Relaxed surfaces of Ba2SiO4 (Pnma)

Miller indices refer to the conventional cell with roughly a = 7.5 Å, b = 5.8 Å, c = 10.2 Å. A slab's termination, or an adsorbate's site, needn't be the most stable one. Unless it was free, the lattice is the bulk crystal's, which may come from another functional.

A (101) slab with H2O added as an adsorbate (Ba16H2O33Si8), relaxed in r2SCAN with the first 40 atoms held:
59
Lattice="5.8023 0 0 0 12.7196 0 0 0 27.4078" pbc="T T F"
O 0.046 12.591 6.864
O 2.855 12.591 6.864
Ba 4.352 5.452 6.984
O 1.451 5.857 7.17
Si 1.451 12.349 7.622
Ba 4.352 10.781 7.783
O 1.451 10.706 8.044
Ba 4.352 1.57 8.113
O 0.064 3.921 8.371
O 2.837 3.921 8.371
Si 1.451 4.79 8.433
Ba 1.451 8.114 8.44
O 4.352 7.187 8.899
O 1.451 0.541 9.012
O 1.451 5.615 9.861
O 4.352 12.076 10
Si 4.352 8.03 10.322
O 3.011 8.965 10.375
O 5.692 8.965 10.375
Ba 4.352 4.714 10.547
Ba 1.451 11.151 10.652
O 4.352 1.947 10.847
Ba 1.451 2.206 10.965
Si 4.352 0.357 11.286
O 4.352 7.134 11.706
Ba 1.451 7.168 11.99
O 3.011 0.126 12.192
O 5.692 0.126 12.192
O 0.11 4.321 12.715
O 2.791 4.321 12.715
Ba 4.352 9.998 12.918
O 1.451 10.033 13.201
Si 1.451 4.09 13.622
Ba 4.352 2.241 13.943
O 1.451 2.501 14.061
Ba 4.352 6.016 14.256
Ba 1.451 12.453 14.361
O 0.11 8.202 14.533
O 2.791 8.202 14.533
Si 1.451 9.136 14.586
O 1.45 5.106 14.895
O 4.349 11.445 15.063
O 4.352 3.896 15.932
O 1.451 9.981 16.013
Si 4.35 12.356 16.439
O 2.977 0.528 16.452
O 5.724 0.528 16.45
Ba 4.351 9.075 16.486
Ba 1.451 2.841 16.731
O 4.352 6.432 16.893
Ba 1.45 6.374 17.108
Si 4.35 4.799 17.323
O 4.352 11.352 17.745
Ba 1.447 11.838 17.972
O 2.951 4.549 18.1
O 5.747 4.546 18.104
H 0.687 3.311 19.368
H 2.188 3.301 19.393
O 1.432 2.7 19.56
